Relaxed structures: Fm-3m K2PtCl6(111) on P-3m1 ZrSe2(0001)

1 cell of K2PtCl6(111) on 3 of ZrSe2(0001), with [1-10] along [1-100]; the film is strained by −3.8% and −3.8% in the plane and +3.4% along its normal. The learned potential PET-MAD placed the film on the substrate, for up to three pairs of terminations. DFT then relaxed up to 6 Å on each side of the interface, with the rest of the substrate held and the rest of the film rigid, and the same atoms of each slab alone.

The interface (24 Cl, 8 K, 4 Pt, 24 Se and 12 Zr atoms), relaxed in r2SCAN+rVV10:
72
Lattice="0 6.5747 0 -5.6939 -3.2873 0 0 0 60.48" pbc="T T F"
Se -5.692 1.095 7.868
Se -1.897 1.095 7.868
Se -3.795 4.383 7.868
Zr -3.801 -0.009 9.43
Zr -1.903 3.279 9.43
Zr -0.005 6.566 9.43
Se -1.899 -1.095 10.987
Se -3.797 2.193 10.987
Se -0.002 2.193 10.987
Se -3.796 -2.192 14.006
Se -1.898 1.096 14.006
Se 0 4.383 14.006
Zr -3.796 0 15.574
Zr 0 0 15.574
Zr -1.898 3.287 15.574
Se -1.898 -1.096 17.141
Se -3.796 2.192 17.141
Se 0 2.192 17.141
Se -3.796 -2.192 20.199
Se -1.898 1.096 20.199
Se 0 4.383 20.199
Zr -3.796 0 21.766
Zr 0 0 21.766
Zr -1.898 3.287 21.766
Se -1.898 -1.096 23.334
Se -3.796 2.192 23.334
Se 0 2.192 23.334
Se -5.693 1.085 26.348
Se -1.896 1.071 26.348
Se -3.783 4.366 26.348
Zr -3.806 -0.015 27.911
Zr -5.679 3.28 27.911
Zr -1.889 3.255 27.911
Se -5.688 -1.114 29.465
Se -3.79 2.173 29.48
Se -1.892 5.461 29.475
Cl -4.757 0.486 32.627
Cl -1.876 2.127 32.608
Cl -4.741 3.803 32.603
K -1.897 5.415 32.829
Pt -5.692 -1.157 33.965
Cl -0.925 0.507 35.349
Cl -3.834 -1.158 35.364
K -3.797 2.124 35.436
Cl -0.939 3.731 35.366
K -5.692 -1.163 38.241
Cl -2.869 0.503 38.322
Cl -5.661 2.134 38.321
Cl -2.85 3.735 38.321
Pt -3.794 2.125 39.697
Cl -4.738 0.511 41.069
Cl -1.928 2.111 41.072
Cl -4.718 3.748 41.071
K -1.897 5.412 41.155
K -3.794 2.125 44.008
Cl -3.763 -1.153 44.087
Cl -0.952 0.448 44.088
Cl -0.971 3.79 44.089
Pt -1.896 5.412 45.463
Cl -2.82 0.461 46.838
Cl -2.84 3.799 46.836
Cl -0.03 5.398 46.839
K -5.693 -1.163 46.921
K -1.893 5.412 49.734
Cl -4.749 0.445 49.834
Cl -1.859 2.128 49.83
Cl -4.761 3.795 49.838
Pt -5.692 -1.163 51.228
K -3.799 2.125 52.437
Cl -3.817 -1.17 52.597
Cl -0.949 0.497 52.587
Cl -0.936 3.758 52.586

The strained slab of Fm-3m K2PtCl6(111) alone (24 Cl, 8 K and 4 Pt atoms), relaxed in r2SCAN+rVV10:
36
Lattice="0 6.5747 0 -5.6939 -3.2873 0 0 0 33.6" pbc="T T F"
Cl -4.746 0.461 6.815
Cl -1.876 2.127 6.812
Cl -4.754 3.78 6.81
K -1.895 5.408 6.969
Pt -5.69 -1.167 8.164
Cl -3.828 -1.174 9.555
Cl -0.932 0.509 9.553
K -3.793 2.119 9.644
Cl -0.923 3.734 9.556
K -5.691 -1.169 12.459
Cl -2.869 0.497 12.541
Cl -5.661 2.128 12.539
Cl -2.85 3.729 12.539
Pt -3.794 2.119 13.915
Cl -4.738 0.505 15.288
Cl -1.928 2.104 15.291
Cl -4.718 3.742 15.29
K -1.897 5.406 15.373
K -3.794 2.119 18.226
Cl -3.763 -1.159 18.306
Cl -0.952 0.442 18.306
Cl -0.971 3.784 18.307
Pt -1.896 5.406 19.682
K -5.693 -1.169 21.14
Cl -2.82 0.455 21.056
Cl -2.84 3.793 21.055
Cl -0.03 5.392 21.058
Cl -1.859 2.122 24.048
K -1.893 5.406 23.952
Cl -4.749 0.439 24.052
Cl -4.761 3.789 24.056
Pt -5.691 -1.169 25.446
K -3.799 2.119 26.655
Cl -3.817 -1.176 26.815
Cl -0.949 0.491 26.806
Cl -0.936 3.752 26.804
